Relaxed structures: Im-3m Na(110) on Fddd TiSi2(010)

8 cells of Na(110) on 5 of TiSi2(010), with [001] along [001]; the film is strained by +1.7% and +0.9% in the plane and −1.0% along its normal. The learned potential PET-MAD placed the film on the substrate, for up to three pairs of terminations. DFT then relaxed up to 6 Å on each side of the interface, with the rest of the substrate held and the rest of the film rigid, and the same atoms of each slab alone.

The interface (Na32Si60Ti30), relaxed in r2SCAN+rVV10:
122
Lattice="0 8.5082 0 -11.9431 4.2541 0 0 0 35.84" pbc="T T F"
Si -1.204 2.115 6.855
Si -8.37 6.37 6.855
Si -3.593 6.37 6.855
Si -10.759 10.623 6.855
Si -5.982 10.623 6.855
Ti -11.938 4.252 7.389
Ti -7.161 4.252 7.389
Ti -2.383 4.252 7.389
Ti -9.549 8.506 7.389
Ti -4.772 8.506 7.389
Si -3.583 2.13 8.131
Si -10.749 6.384 8.131
Si -5.972 6.384 8.131
Si -1.194 6.384 8.131
Si -8.36 10.638 8.131
Si -9.553 4.255 8.534
Si -4.775 4.255 8.534
Si -11.941 8.509 8.534
Si -7.164 8.509 8.534
Si -2.387 8.509 8.534
Ti -5.974 2.128 9.462
Ti -1.197 2.128 9.462
Ti -8.362 6.383 9.462
Ti -3.585 6.383 9.462
Ti -10.751 10.636 9.462
Si -0.001 0.001 10.145
Si -7.167 4.255 10.145
Si -2.389 4.255 10.145
Si -9.555 8.509 10.145
Si -4.778 8.509 10.145
Si -3.586 2.126 10.703
Si -10.752 6.38 10.703
Si -5.975 6.38 10.703
Si -1.198 6.38 10.703
Si -8.364 10.634 10.703
Ti -9.554 4.255 11.436
Ti -4.777 4.255 11.436
Ti 0 4.255 11.436
Ti -7.166 8.509 11.436
Ti -2.388 8.509 11.436
Si -5.972 2.127 12.16
Si -1.194 2.127 12.16
Si -8.36 6.381 12.16
Si -3.583 6.381 12.16
Si -10.749 10.635 12.16
Si 0 0 12.781
Si -7.166 4.254 12.781
Si -2.389 4.254 12.781
Si -9.555 8.508 12.781
Si -4.777 8.508 12.781
Ti -3.586 2.135 13.534
Ti -10.749 6.387 13.545
Ti -5.977 6.39 13.538
Ti -1.199 6.386 13.536
Ti -8.362 10.642 13.528
Si -9.546 4.26 14.241
Si -4.777 4.265 14.226
Si -0.004 4.258 14.233
Si -7.17 8.517 14.233
Si -2.387 8.518 14.231
Si -5.968 2.139 14.798
Si -1.19 2.132 14.815
Si -8.354 6.393 14.831
Si -3.581 6.394 14.808
Si -10.747 10.641 14.781
Ti -2.388 4.259 15.549
Ti -11.939 4.258 15.563
Ti -7.166 4.26 15.585
Ti -9.562 8.515 15.575
Ti -4.779 8.516 15.568
Si -3.587 2.128 16.391
Si -10.76 6.386 16.383
Si -5.982 6.393 16.389
Si -1.205 6.377 16.367
Si -8.37 10.644 16.35
Si -4.747 4.265 16.891
Si -7.148 8.532 16.928
Si -2.361 8.504 16.931
Si -9.537 4.292 16.96
Si -0.003 4.255 17.016
Ti -10.758 10.659 17.427
Ti -1.214 2.125 17.494
Ti -5.994 2.166 17.477
Ti -8.36 6.431 17.537
Ti -3.587 6.404 17.494
Si -2.424 4.236 18.197
Si -11.843 4.298 18.241
Si -4.673 8.625 18.222
Si -9.385 8.697 18.24
Si -6.909 4.443 18.26
Na -9.183 11.514 19.837
Na -0.731 5.875 19.926
Na -11.108 6.893 19.853
Na -4.437 3.034 20.049
Na -2.224 8.966 20.123
Na -7.036 8.982 20.151
Na -4.679 6.389 20.378
Na -7.961 5.777 20.732
Na -1.424 2.937 23.037
Na -10.237 9.193 22.971
Na -7.311 2.908 23.208
Na -10.47 4.926 23.221
Na -4.367 9.21 23.225
Na -1.424 7.038 23.337
Na -4.381 4.942 23.485
Na -7.295 7.183 23.598
Na -1.382 0.727 26.316
Na -4.367 2.854 26.316
Na -7.353 4.981 26.316
Na -1.382 4.981 26.316
Na -10.339 7.108 26.316
Na -4.367 7.108 26.316
Na -7.353 9.235 26.316
Na -10.339 11.362 26.316
Na -7.353 2.858 29.242
Na -1.381 2.858 29.242
Na -10.339 4.985 29.242
Na -4.367 4.985 29.242
Na -7.353 7.112 29.242
Na -1.381 7.112 29.242
Na -10.339 9.239 29.242
Na -4.367 9.239 29.242

The strained slab of Im-3m Na(110) alone (Na32), relaxed in r2SCAN+rVV10:
32
Lattice="0 8.5082 0 -11.9431 4.2541 0 0 0 22.4" pbc="T T F"
Na -1.36 0.695 6.838
Na -4.358 2.818 6.834
Na -7.346 4.944 6.833
Na -1.371 4.948 6.835
Na -10.326 7.085 6.838
Na -4.357 7.081 6.839
Na -7.336 9.212 6.845
Na -10.323 11.324 6.836
Na -7.345 2.828 9.718
Na -1.378 2.828 9.713
Na -10.332 4.949 9.71
Na -4.362 4.949 9.711
Na -7.35 7.075 9.71
Na -1.384 7.078 9.715
Na -10.327 9.208 9.721
Na -4.362 9.204 9.718
Na -1.379 0.701 12.641
Na -4.365 2.828 12.641
Na -7.35 4.955 12.641
Na -1.379 4.955 12.641
Na -10.336 7.082 12.641
Na -4.365 7.082 12.641
Na -7.35 9.209 12.641
Na -10.336 11.336 12.641
Na -7.35 2.832 15.567
Na -1.379 2.832 15.567
Na -10.336 4.959 15.567
Na -4.364 4.959 15.567
Na -7.35 7.086 15.567
Na -1.379 7.086 15.567
Na -10.336 9.213 15.567
Na -4.364 9.213 15.567
